Relaxed structures: amorphous Al58Ti42 oxide

A learned potential made each cell by melting and quenching, and DFT then relaxed it at 0 K.

A cell of the glass, with its volume free (Al22O65Ti16), relaxed in r2SCAN+rVV10:
103
Lattice="10.4492 0 0 0 10.4492 0 0 0 10.4492" pbc="T T T"
O 0.284 0.753 0.514
Al 2.967 2.904 0.481
O 1.061 3.446 0.665
Ti 9.478 6.726 0.685
O 3.281 7.6 0.682
O 3.119 4.752 0.758
Al 2.138 8.945 0.796
O 4.631 2.438 0.926
Al 6.755 5.898 0.856
Al 9.638 9.777 0.881
O 8.997 2.584 1.229
O 6.653 4.103 1.162
O 6.184 9.286 1.454
Ti 1.376 5.001 1.743
O 0.605 8.875 1.681
Ti 0.412 2.135 1.786
O 5.252 6.369 1.816
O 2.395 1.879 1.902
Ti 4.745 8.334 1.865
O 8.006 6.599 2.011
O 3.229 9.682 2.019
Al 7.818 3.374 2.296
O 10.424 6.097 2.281
O 9.02 10.179 2.521
Al 5.152 2.327 2.591
O 6.888 1.906 2.839
Ti 2.678 0.585 3.115
O 0.727 3.602 3.07
O 4.598 3.845 3.193
O 2.501 5.833 3.191
Ti 4.43 5.561 3.312
O 0.711 0.73 3.382
Al 0.078 9.322 3.408
Al 7.789 0.463 3.546
O 8.661 4.333 3.516
Al 9.027 6.257 3.521
O 4.699 8.025 3.618
O 4.336 1.184 3.659
O 9.414 8.032 3.989
O 1.571 8.494 4.179
O 7.101 9.511 4.421
Al 10.182 4.09 4.456
Al 1.625 6.698 4.486
O 5.51 5.698 4.696
O 8.662 1.355 4.84
O 0.172 5.75 4.781
Al 5.593 8.739 4.948
O 8.022 6.376 5.04
O 2.385 0.522 5.095
Ti 8.198 8.167 5.433
Ti 0.581 1.082 5.539
Al 2.667 9 5.534
O 4.312 9.634 5.629
Ti 4.233 1.23 5.736
O 6.07 1.426 5.702
O 10.418 9.884 5.698
O 10.343 2.999 5.811
O 2.833 7.057 5.766
O 3.656 2.873 6.124
Ti 6.611 5.541 6.144
Ti 7.633 2.003 6.233
O 6.44 7.87 6.219
O 7.396 3.834 6.381
O 8.949 8.481 7.087
O 5.12 5.847 7.231
O 2.101 9.2 7.169
O 1.16 1.458 7.269
Al 3.625 6.732 7.297
Al 0.37 8.842 7.291
O 3.957 0.92 7.605
Al 0.303 3.134 7.571
O 7.996 0.865 7.708
O 0.602 7.121 7.724
O 1.827 4.031 7.842
O 7.472 6.201 7.782
Ti 3.302 2.777 7.987
O 4.437 8.142 8.033
O 9.897 4.641 8.1
Al 6.081 7.288 8.28
Ti 3.591 9.745 8.55
Ti 8.441 9.682 8.451
Al 8.261 4.92 8.625
Ti 1.035 5.697 8.619
O 10.297 9.979 8.552
O 2.907 6.14 8.801
O 10.017 2.199 8.953
O 4.567 3.502 9.018
O 6.857 8.844 8.989
Al 0.955 0.838 9.205
O 7.481 3.426 9.194
O 2.404 1.968 9.504
O 2.072 9.78 9.706
Ti 8.458 1.963 9.903
O 5.64 6.379 9.881
O 4.655 10.006 9.908
O 6.564 1.441 10.131
Al 5.864 3.051 10.183
O 8.287 5.704 10.214
O 8.334 0.047 10.281
Al 3.884 6.127 10.313
Al 6.37 10.107 10.311
O 0.69 5.976 10.437
O 9.289 8.296 10.356

A cell of the glass, with its volume free (Al22O65Ti16), relaxed in r2SCAN+rVV10:
103
Lattice="10.3751 0 0 0 10.3751 0 0 0 10.3751" pbc="T T T"
O 9.828 9.05 0.106
Al 9.555 4.41 0.188
O 5.344 3.166 0.31
O 7.344 8.651 0.329
O 6.122 5.943 0.722
Al 1.228 9.075 0.654
Al 5.769 7.791 0.83
O 9.878 2.882 1.061
O 9.352 5.795 1.187
Ti 0.802 1.53 1.345
O 2.666 2.384 1.337
O 1.543 4.792 1.276
Al 8.478 9.511 1.493
Al 8.524 1.789 1.748
O 9.758 0.438 1.787
Ti 5.602 4.455 1.845
Ti 2.564 6.414 1.804
O 4.037 7.465 1.806
O 1.101 7.652 1.776
O 1.872 10.261 1.83
O 7.151 2.987 1.95
O 3.849 4.698 1.998
O 7.379 0.363 2.303
Al 9.914 6.938 2.306
O 6.04 8.561 2.462
O 4.474 0.332 2.559
O 8.813 8.287 2.738
Ti 2.158 3.818 2.872
Ti 2.907 0.866 3.1
O 1.133 2.098 3.13
Al 4.838 7.651 3.377
Ti 6.084 10.207 3.443
O 5.729 6.181 3.526
O 8.894 2.078 3.574
O 5.578 3.849 3.635
O 2.354 5.854 3.737
Ti 7.205 2.74 3.873
O 3.294 2.763 4.006
O 0.504 4.248 4.044
O 7.882 4.592 3.987
O 10.04 6.617 4.061
O 5.86 1.486 4.369
Al 10.332 2.56 4.452
Al 8.43 8.114 4.486
O 4.272 8.502 4.693
O 2.662 0.181 4.771
Al 9.371 5.05 4.766
O 7.052 9.291 4.825
Ti 6.332 5.304 4.952
Al 4.766 3.006 5.051
Ti 1.354 6.061 5.315
O 7.695 6.65 5.38
O 6.568 3.379 5.704
O 0.892 1.966 5.772
O 9.339 3.462 5.849
O 4.594 4.836 5.819
O 9.222 8.926 5.852
O 1.597 7.932 5.974
Al 3.192 8.947 5.961
O 7.912 1.168 6.228
Al 2.495 1.369 6.167
O 10.036 5.819 6.305
O 1.866 4.524 6.365
O 4.095 2.234 6.533
Al 7.562 9.79 6.549
Ti 7.83 2.734 6.946
Al 0.233 8.723 6.892
O 3.01 10.331 7.144
Ti 8.482 6.486 7.192
Ti 0.61 3.279 7.266
O 3.998 8.039 7.338
O 5.839 10.167 7.355
Ti 3.676 4.814 7.521
O 7.644 4.909 7.454
O 7.184 8.062 7.494
Al 4.949 1.246 7.804
O 0.52 10.19 7.834
O 1.799 2.145 7.892
Al 5.537 8.541 7.967
O 2.591 6.128 8.073
O 9.86 7.629 8.086
O 9.425 2.352 8.154
O 6.377 2.288 8.32
O 8.392 9.989 8.295
O 5.195 5.391 8.383
Al 2.173 0.313 8.695
Ti 9.638 0.779 8.999
Al 3.281 7.62 8.994
O 3.846 1.176 9.248
O 3.13 3.917 9.231
O 0.329 4.498 9.153
O 7.994 6.572 9.212
Ti 6.747 5.303 9.307
Ti 8.541 8.379 9.266
O 4.99 8.068 9.609
O 2.258 9.024 9.558
Al 1.888 5.08 9.741
O 7.873 3.962 9.939
O 0.96 0.905 9.963
Al 6.884 2.474 10.035
Al 3.702 2.615 10.278
O 2.666 6.556 10.334
O 8.114 1.256 10.359

A cell of the glass, with its volume free (Al22O65Ti16), relaxed in r2SCAN+rVV10:
103
Lattice="10.4684 0 0 0 10.4684 0 0 0 10.4684" pbc="T T T"
Al 9.268 4.544 0.214
O 7.831 3.401 0.261
O 0.521 4.644 0.322
Ti 3.477 7.895 0.3
O 3.587 0.908 0.445
O 9.558 9.042 0.542
Al 5.235 1.405 0.838
O 4.817 9.025 0.913
O 2.118 9.363 0.907
O 2.633 4.046 1.145
O 5.32 3.15 1.217
Al 0.617 8.578 1.287
O 7.111 8.79 1.514
Al 1.587 5.479 1.641
O 3.163 6.602 1.665
Al 2.521 0.386 1.844
O 0.939 1.29 1.798
Ti 6.978 4.248 1.798
O 8.666 5.177 1.765
O 0.482 6.92 1.771
O 5.885 5.717 1.942
Al 3.839 3.416 2.162
Al 8.692 9.24 2.172
O 5.856 0.743 2.292
Al 5.81 9.427 2.51
O 8.555 0.535 2.694
O 3.305 1.846 2.816
O 0.063 9.45 2.838
Ti 10.287 1.202 3.125
Ti 4.56 6.309 3.076
O 8.687 7.724 3.111
O 7.21 3.114 3.227
O 1.023 5.008 3.24
Ti 9.67 6.324 3.202
O 4.848 8.157 3.287
O 2.745 9.925 3.46
Al 7.1 1.194 3.616
O 4.096 4.428 3.56
O 9.989 2.927 3.914
O 6.553 10.004 4.18
O 0.976 0.75 4.518
Ti 2.907 1.253 4.517
Al 0.943 3.843 4.506
O 8.671 5.35 4.467
O 3.118 6.825 4.505
O 5.709 6.013 4.605
Ti 0.808 9.247 4.616
Al 8.356 3.564 4.673
O 0.229 7.375 4.755
Ti 3.795 8.691 4.829
O 7.933 1.766 5.154
O 4.889 2.241 5.197
Ti 5.121 4.117 5.245
O 2.175 2.807 5.352
O 3.826 0.08 5.579
O 6.909 4.187 5.738
Ti 7.14 6.22 5.698
Ti 1.837 6.631 5.802
O 7.852 8.074 5.769
Al 6.575 9.261 5.76
O 0.899 5.003 5.851
O 5.096 8.347 5.914
O 2.122 8.672 5.854
O 10.092 9.58 5.968
O 9.272 3.542 6.5
Al 4.88 1.129 6.575
Al 9.49 7.887 6.583
O 4.267 4.523 6.714
Al 8.232 2.141 6.84
O 6.224 0.054 6.987
O 0.624 1.469 7.087
O 8.723 6.243 7.063
O 6.258 6.362 7.297
O 0.585 7.106 7.293
Ti 1.859 2.579 7.436
Ti 10.092 4.94 7.362
O 3.082 6.791 7.37
Al 10.209 10.395 7.613
O 3.575 1.43 7.769
O 6.8 2.399 7.807
O 8.721 0.859 7.979
O 9.377 8.812 8.14
O 1.027 4.086 8.249
Ti 4.478 5.619 8.311
Ti 2.033 8.109 8.255
Al 6.999 0.528 8.55
O 1.235 9.944 8.531
Al 7.48 5.887 8.553
O 8.967 4.888 8.986
O 3.508 9.194 8.953
O 6.134 4.757 9.115
Ti 2.792 0.418 9.209
O 3.36 4.633 9.199
O 1.862 2.13 9.376
Al 6.61 3.118 9.421
O 7.045 9.484 9.44
Al 8.579 8.598 9.627
O 6.126 1.433 9.844
O 4.857 7.099 9.758
O 7.626 7.115 9.831
O 1.853 7.338 9.832
Al 1.91 3.846 9.956
Al 6.211 8.202 10.45

A cell of the glass, with its volume free (Al22O65Ti16), relaxed in r2SCAN+rVV10:
103
Lattice="10.4225 0 0 0 10.4225 0 0 0 10.4225" pbc="T T T"
O 1.417 5.094 0.175
Al 1.967 6.791 0.237
O 1.042 2.585 0.278
O 9.077 5.798 0.507
O 3.652 6.832 0.801
Ti 3.012 0.864 0.872
O 6.569 6.325 0.896
O 7.255 0.772 1.001
Al 8.751 4.066 1.069
Al 0.139 1.287 1.293
Al 5.587 0.35 1.421
O 0.892 7.569 1.4
O 8.542 8.132 1.391
O 1.192 10.244 1.418
O 9.112 2.295 1.511
O 3.243 2.585 1.727
Ti 1.415 3.72 1.769
O 7.327 3.885 2.122
Ti 9.874 6.565 2.138
O 3.879 10.255 2.097
O 10.178 4.496 2.155
O 4.817 4.822 2.382
O 5.687 1.788 2.504
O 6.117 9.383 2.453
Ti 7.565 2.003 2.569
O 2.27 5.08 2.625
Ti 6.449 5.71 2.685
O 0.963 2.137 2.821
Al 4.601 3.128 2.751
Al 3.629 6.324 2.757
Al 1.288 8.94 2.77
Ti 7.95 9.135 2.787
O 2.855 8.043 3.005
O 8.337 6.169 3.074
O 5.248 7.108 3.134
Al 4.472 8.819 3.171
O 8.485 0.417 3.346
O 10.033 8.307 3.387
O 0.243 5.922 4.149
O 1.391 10.171 4.126
Al 1.728 1.571 4.373
Al 1.782 5.043 4.376
O 7.657 8.299 4.413
O 7.525 2.397 4.463
O 4.893 3.303 4.508
O 6.991 4.977 4.56
O 3.235 5.992 4.602
Ti 9.001 5.163 4.661
O 4.693 9.089 4.93
O 3.446 1.248 5.024
O 2.158 3.424 5.003
Al 9.455 8.058 5.086
Ti 8.205 0.774 5.439
O 9.773 3.771 5.39
Ti 6.467 3.463 5.52
Al 6.332 8.656 5.565
O 6.673 0.012 5.684
O 9.388 9.759 5.663
Al 3.716 2.862 5.839
Al 0.729 9.964 5.785
O 0.759 1.373 5.922
Al 4.16 6.197 6.02
O 8.813 6.563 5.964
O 5.755 6.889 5.999
O 0.673 8.039 6.008
Al 4.069 10.327 6.013
O 4.363 4.503 6.611
Al 10.149 2.684 6.745
O 2.471 9.821 6.68
O 5.681 2.249 6.761
O 8.613 1.842 6.859
Ti 7.276 6.492 7.037
O 7.223 4.5 7.069
O 3.15 7.082 7.131
O 7.151 8.399 7.233
Ti 1.809 8.138 7.43
O 3.376 1.95 7.517
O 4.922 10.098 7.632
O 0.48 9.847 7.939
Ti 1.875 0.893 7.986
O 9.94 4.345 8.046
O 0.689 2.253 8.219
Ti 5.255 1.532 8.38
O 2.408 4.366 8.388
Ti 4.24 4.437 8.468
Al 8.237 4.416 8.526
Al 6.393 9.417 8.462
O 6.961 0.67 8.848
O 7.751 6.132 8.8
O 4.907 5.981 8.945
Ti 0.92 3.902 9.203
O 5.193 3.145 9.279
O 1.516 7.825 9.279
O 9.124 8.333 9.399
O 2.277 0.355 9.601
Ti 0.077 9.314 9.667
O 8.228 3.247 9.842
O 6.226 8.322 9.831
Al 8.139 1.399 10.037
O 9.691 0.529 10.229
Al 7.965 7.192 10.333
O 4.641 0.788 10.365
Al 5.208 6.949 10.373

A cell of the glass, with its volume free (Al22O65Ti16), relaxed in r2SCAN+rVV10:
103
Lattice="10.3959 0 0 0 10.3959 0 0 0 10.3959" pbc="T T T"
O 6.399 2.661 0.043
O 1.898 4.113 0.295
O 5.976 10.272 0.362
O 8.718 1.144 0.623
Ti 9.685 7.547 0.634
O 3.421 1.617 0.873
Al 4.796 2.807 0.9
O 5.332 7.532 0.946
O 1.144 7.634 0.876
Al 2.943 7.659 1.017
O 3.582 9.286 1.108
Ti 6.339 5.933 1.333
Ti 1.648 2.535 1.354
O 4.357 4.535 1.354
O 7.904 6.893 1.436
O 0.706 0.621 1.484
Al 5.374 9.228 1.675
O 10.375 3.033 2.139
O 7.483 4.259 2.05
Al 9.409 1.525 2.174
O 10.342 5.702 2.28
O 2.868 6.612 2.461
O 9.716 8.122 2.544
O 5.34 2.368 2.589
Ti 9.212 4.521 2.879
Ti 1.063 7.205 2.868
O 6.694 8.711 2.906
Al 3.849 5.26 3.047
O 5.561 5.86 3.042
Al 1.091 0.059 3.215
O 2.245 1.478 3.198
O 1.819 8.847 3.223
O 4.828 10.209 3.156
Al 6.776 3.112 3.273
O 2.654 3.947 3.281
O 9.682 0.293 3.4
Al 4.063 1.359 3.371
Ti 8.12 7.586 3.359
O 8.411 2.419 3.572
O 8.083 5.897 3.936
Ti 5.742 9.291 4.609
O 9.957 4.223 4.651
Al 6.191 5.717 4.72
O 1.155 6.874 4.697
Al 8.687 10.137 4.725
O 7.002 0.174 4.799
Ti 2.372 2.985 4.813
O 6.413 3.864 4.784
O 3.876 2.062 5.038
O 8.982 8.438 5.049
O 3.919 8.699 4.954
O 1.176 10.171 5.018
O 4.296 5.602 5.125
O 6.415 7.549 5.066
Al 9.437 2.532 5.155
Ti 2.243 8.626 5.304
O 0.773 2.166 5.525
Al 0.604 5.377 5.498
O 2.083 4.543 5.893
O 9.337 0.645 6.037
O 6.911 5.608 6.393
O 8.268 2.748 6.494
Al 6.876 3.838 6.542
Al 9.67 7.891 6.61
Ti 1.035 0.59 6.717
O 10.13 6.179 6.745
O 5.854 9.281 6.727
Ti 3.435 5.807 6.783
O 2.54 7.399 6.942
O 2.642 10.066 6.855
Ti 6.547 7.368 7.05
O 0.542 8.926 7.253
Al 8.568 1.292 7.494
O 5.507 3.237 7.499
O 8.292 7.428 7.618
O 2.319 2.241 7.687
O 4.921 6.508 7.73
Al 4.055 2.384 8.086
O 10.294 4.046 8.123
Al 2.322 8.832 8.105
Ti 9.061 5.482 8.238
O 10.114 0.971 8.297
O 2.744 4.836 8.341
O 7.644 4.32 8.401
Ti 5.688 9.797 8.432
O 7.272 0.715 8.524
O 4.418 0.837 8.81
Ti 1.408 3.487 8.804
O 6.382 8.177 8.914
O 3.991 8.818 8.947
Al 6.097 3.917 9.169
Al 4.958 7.217 9.488
O 1.808 9.969 9.495
O 4.285 3.415 9.579
O 9.541 6.17 9.776
O 5.891 5.544 9.93
Ti 0.131 0.28 10.046
O 0.949 2.104 10.068
O 3.347 6.627 10.062
O 9.541 9.092 10.147
Al 3.459 0.068 10.187
Al 3.397 4.89 10.162
Al 7.15 1.079 10.292

A cell of the glass, with its volume free (Al22O63Ti15), relaxed in r2SCAN+rVV10:
100
Lattice="10.2859 0 0 0 10.2859 0 0 0 10.2859" pbc="T T T"
O 9.356 4.196 0.234
Al 0.21 8.265 0.183
O 7.426 8.441 0.423
O 1.662 5.339 0.527
O 9.5 6.89 0.529
O 6.336 0.545 0.609
Al 8.269 2.879 0.74
O 4.587 4.65 0.712
Al 6.327 4.759 0.74
O 9.841 9.809 0.774
Al 8.039 10.101 0.86
O 1.741 8.263 1.066
Al 2.496 9.861 1.096
Al 0.513 1.225 1.217
O 4.216 9.941 1.182
O 1.181 2.986 1.266
Al 7.871 7.04 1.466
O 7.238 3.725 1.982
O 9.332 1.898 2.05
O 6.295 6.216 2.079
Al 5.631 0.182 2.271
Ti 1.296 4.553 2.389
O 1.64 0.376 2.451
Al 2.076 7.172 2.484
O 3.85 7.702 2.455
O 7.397 9.984 2.592
O 2.862 5.464 2.847
O 0.509 6.314 2.914
O 5.269 1.784 2.989
Ti 4.711 6.14 3.046
O 8.382 7.496 3.181
Ti 6.39 3.116 3.501
Al 9.735 2.396 3.737
O 0.342 3.892 3.711
O 5.198 4.425 3.84
O 5.095 9.806 3.842
O 9.721 9.864 3.77
O 1.95 8.302 3.891
Al 3.784 8.626 4.07
Ti 8.123 9.183 4.122
Ti 1.207 10.025 4.161
O 8.108 2.638 4.334
Ti 9.673 6.641 4.478
O 0.729 1.529 4.744
O 4.59 7.136 4.664
Al 4.569 1.092 4.798
O 3.024 10.209 4.983
O 3.463 2.518 5.154
O 8.581 5.526 5.27
O 5.919 2.398 5.372
O 7.566 0.195 5.474
O 9.139 8.151 5.524
Al 7.573 1.938 5.898
Al 1.887 2.246 5.885
Ti 4.66 3.959 5.875
O 3.212 5.097 5.856
O 5.972 5.402 5.983
O 6.514 8.174 6.047
O 0.673 6.641 6.079
Al 5.099 7.023 6.404
O 4.844 0.217 6.509
O 1.015 3.676 6.455
O 1.225 9.345 6.465
O 9.116 2.21 6.708
Ti 1.713 5.371 6.829
Ti 6.453 9.764 6.834
Ti 7.534 5.86 6.87
O 3.664 8.049 6.947
Al 3.063 9.882 6.855
Ti 10.204 8.374 7.121
O 2.368 1.271 7.308
Al 9.836 3.638 7.503
O 4.925 3.605 7.602
O 7.013 1.481 7.724
O 8.203 4.455 7.751
O 9.122 9.754 7.891
O 6 6.642 7.982
O 2.752 5.926 8.225
O 8.535 7.051 8.191
Ti 8.961 1.196 8.339
O 0.26 5.029 8.48
Al 5.899 2.608 8.648
O 6.208 9.185 8.646
Ti 2.894 7.767 8.729
O 0.065 2.454 8.813
O 0.919 8.037 8.816
O 3.377 9.616 8.813
Al 2.69 1.739 8.99
O 4.518 1.583 9.228
Al 6.99 7.551 9.154
O 2.48 3.475 9.259
Al 9.062 5.685 9.468
Ti 5.038 10.186 9.759
O 6.78 3.354 9.939
Al 0.785 3.838 9.93
Ti 3.254 5.157 9.936
O 3.862 7.074 10.01
O 8.45 1.319 10.092
O 7.332 5.984 10.185
O 1.827 0.797 10.266
